Relaxed structures from a DFT study of MoCl5 adsorbed on bare monoclinic ZrO2(-111)

They can include metastable forms and reference structures, such as a clean host or a free molecule. Learned potentials proposed many of the starting structures, and made any amorphous part.

A slab (Cl5MoO72Zr36, net moment 1 μB), relaxed in r2SCAN+rVV10 with the first 36 atoms held:
114
Lattice="11.9703 0 0 -4.9808 11.1149 0 0 0 30" pbc="T T F"
O 8.003 3.232 5
O 2.352 6.937 5
O -3.298 10.642 5
O 10.682 0.442 5.446
O 5.032 4.147 5.446
O -0.619 7.852 5.446
O 4.436 0.532 5.537
O -1.214 4.237 5.537
O 5.106 7.942 5.537
O 8.232 0.659 5.926
Zr 9.528 2.347 5.899
O 2.582 4.364 5.926
Zr 3.877 6.052 5.899
O -3.069 8.069 5.926
Zr -1.773 9.757 5.899
O 1.8 2.027 6.142
O 8.12 5.732 6.142
O 2.47 9.437 6.142
Zr 3.832 2.599 6.155
Zr -1.819 6.304 6.155
Zr 4.501 10.009 6.155
Zr 6.307 0.128 6.431
Zr 0.589 0.353 6.428
Zr 0.657 3.833 6.431
Zr 6.909 4.058 6.428
Zr 6.976 7.538 6.431
Zr 1.258 7.763 6.428
O 5.876 2.143 6.948
O 0.226 5.848 6.948
O 6.546 9.553 6.948
O -0.562 2.257 7.149
O 5.758 5.962 7.149
O 0.108 9.667 7.149
O 8.593 3.098 7.498
O 2.943 6.803 7.498
O -2.708 10.508 7.498
O 3.778 2.957 8.134
O -1.877 6.653 8.139
O 4.444 10.38 8.136
O 6.699 0.217 8.515
O 1.041 3.918 8.517
O 7.365 7.628 8.51
O 0.242 0.31 8.746
O 6.561 4.008 8.734
O 0.913 7.717 8.738
Zr 5.543 2.065 9.048
Zr -0.107 5.781 9.05
Zr 6.203 9.49 9.069
O 4.253 0.469 9.199
O -1.397 4.177 9.22
O 4.915 7.883 9.181
Zr -0.294 2.304 9.326
Zr 6.048 6.008 9.28
Zr 0.402 9.71 9.298
Zr 8.612 3.615 9.507
Zr 2.968 7.322 9.52
Zr -2.678 10.972 9.484
O 9.74 1.735 9.621
O 4.093 5.434 9.596
O -1.554 9.124 9.58
Zr 2.815 3.863 9.735
Zr 8.467 0.113 9.777
Zr -2.858 7.54 9.763
O 1.807 1.873 10.043
O 8.093 5.603 10.058
O 2.447 9.304 10.076
O 7.303 1.987 10.3
O 1.645 5.687 10.294
O -3.991 9.385 10.297
O 4.566 2.95 10.656
O -1.083 6.65 10.673
O 5.203 10.326 10.666
O 6.061 6.541 11.292
O 0.42 10.218 11.323
O -0.216 2.8 11.38
O 3.244 7.333 11.649
O -2.36 11.041 11.634
O 8.925 3.689 11.657
O 2.45 3.741 11.83
O 8.108 0.047 11.886
O -3.204 7.48 11.852
Zr 1.561 1.732 12.151
O 0.212 0.192 12.4
Zr 7.667 2.07 12.362
Zr 7.727 5.583 12.359
Zr 2.025 5.744 12.383
Zr 2.112 9.236 12.377
Zr -3.623 9.482 12.416
Zr 4.518 3.326 12.641
O 6.542 3.886 12.587
Zr -1.13 7.019 12.652
O 0.895 7.539 12.664
Zr 5.178 10.734 12.719
O 5.777 1.548 12.942
Zr -1.324 3.61 12.926
O 0.129 5.144 12.937
Zr 5.12 7.282 12.902
O 6.443 8.956 12.876
Zr -0.495 10.948 12.952
O 9.571 1.724 13.149
O 3.323 1.766 13.248
O 3.906 5.355 13.241
O -1.679 9.023 13.198
O -2.353 5.484 13.309
O 3.977 9.13 13.334
O 6.638 6.373 13.792
O 1.026 10.052 13.815
O 0.377 2.33 13.911
Cl -3.063 11.023 15.2
Cl 10.691 0.007 15.316
Mo 0.456 1.759 15.609
Cl -1.335 3.56 15.612
Cl 2.225 3.148 16.123
Cl -0.08 1.585 17.814

A slab (Cl5MoO72Zr36, net moment 1 μB), relaxed in r2SCAN+rVV10 with the first 36 atoms held:
114
Lattice="11.9703 0 0 -4.9808 11.1149 0 0 0 30" pbc="T T F"
O 8.003 3.232 5
O 2.352 6.937 5
O -3.298 10.642 5
O 10.682 0.442 5.446
O 5.032 4.147 5.446
O -0.619 7.852 5.446
O 4.436 0.532 5.537
O -1.214 4.237 5.537
O 5.106 7.942 5.537
O 8.232 0.659 5.926
Zr 9.528 2.347 5.899
O 2.582 4.364 5.926
Zr 3.877 6.052 5.899
O -3.069 8.069 5.926
Zr -1.773 9.757 5.899
O 1.8 2.027 6.142
O 8.12 5.732 6.142
O 2.47 9.437 6.142
Zr 3.832 2.599 6.155
Zr -1.819 6.304 6.155
Zr 4.501 10.009 6.155
Zr 6.307 0.128 6.431
Zr 0.589 0.353 6.428
Zr 0.657 3.833 6.431
Zr 6.909 4.058 6.428
Zr 6.976 7.538 6.431
Zr 1.258 7.763 6.428
O 5.876 2.143 6.948
O 0.226 5.848 6.948
O 6.546 9.553 6.948
O -0.562 2.257 7.149
O 5.758 5.962 7.149
O 0.108 9.667 7.149
O 8.593 3.098 7.498
O 2.943 6.803 7.498
O -2.708 10.508 7.498
O 3.775 2.955 8.135
O -1.882 6.654 8.138
O 4.434 10.324 8.135
O 6.693 0.22 8.506
O 1.04 3.916 8.518
O 7.356 7.617 8.521
O 0.24 0.3 8.734
O 6.56 4.015 8.738
O 0.91 7.709 8.733
Zr 5.538 2.069 9.049
Zr -0.122 5.782 9.058
Zr 6.229 9.477 9.056
O 4.244 0.479 9.198
O -1.385 4.165 9.238
Zr -0.272 2.287 9.311
Zr 6.023 6.004 9.335
O 4.938 7.868 9.299
Zr 0.401 9.707 9.276
O 9.727 1.72 9.546
Zr 8.63 3.569 9.474
Zr 2.96 7.3 9.514
Zr -2.693 11.005 9.526
O 4.079 5.425 9.589
O -1.549 9.142 9.59
Zr 8.448 0.126 9.743
Zr 2.793 3.82 9.752
Zr -2.833 7.577 9.764
O 8.112 5.582 10.036
O 1.78 1.879 10.06
O 2.457 9.284 10.056
O 7.306 2.001 10.295
O 1.654 5.687 10.3
O -3.999 9.387 10.301
O 5.253 10.415 10.63
O 4.57 2.955 10.659
O -1.09 6.665 10.658
O 0.448 10.277 11.265
O -0.297 2.654 11.367
O 6.063 6.317 11.459
O 8.935 3.663 11.647
O 3.266 7.332 11.693
O -2.454 11.043 11.675
O 8.098 0.065 11.813
O 2.411 3.701 11.831
O -3.217 7.43 11.852
Zr 7.833 5.423 12.13
Zr 2.075 9.28 12.348
Zr 1.444 1.77 12.362
Zr 7.698 2.056 12.387
Zr 2.008 5.705 12.376
Zr -3.633 9.414 12.482
Zr 4.516 3.299 12.638
O 0.923 7.552 12.585
Zr 5.187 10.701 12.612
O 6.584 3.886 12.697
Zr -1.071 7.079 12.672
O 6.343 8.794 12.683
O 0.228 0.074 12.775
O 0.081 5.183 12.839
O 5.794 1.544 12.87
Zr -0.516 10.98 12.872
Zr -1.143 3.464 13.037
Zr 4.93 7.333 12.971
O -1.578 9.073 13.037
O 9.589 1.595 13.207
O 3.911 5.267 13.153
O 3.332 1.738 13.328
O -2.392 5.534 13.35
O 3.936 9.23 13.274
O 0.393 2.614 13.842
O 0.997 10.08 13.773
O 7.23 6.057 14.199
Cl -3.696 8.623 15.048
Mo 8.685 6.121 15.156
Cl -0.984 6.874 15.439
Cl 4.711 7.198 15.373
Cl 9.19 3.797 15.473
Cl 8.147 6.296 17.34
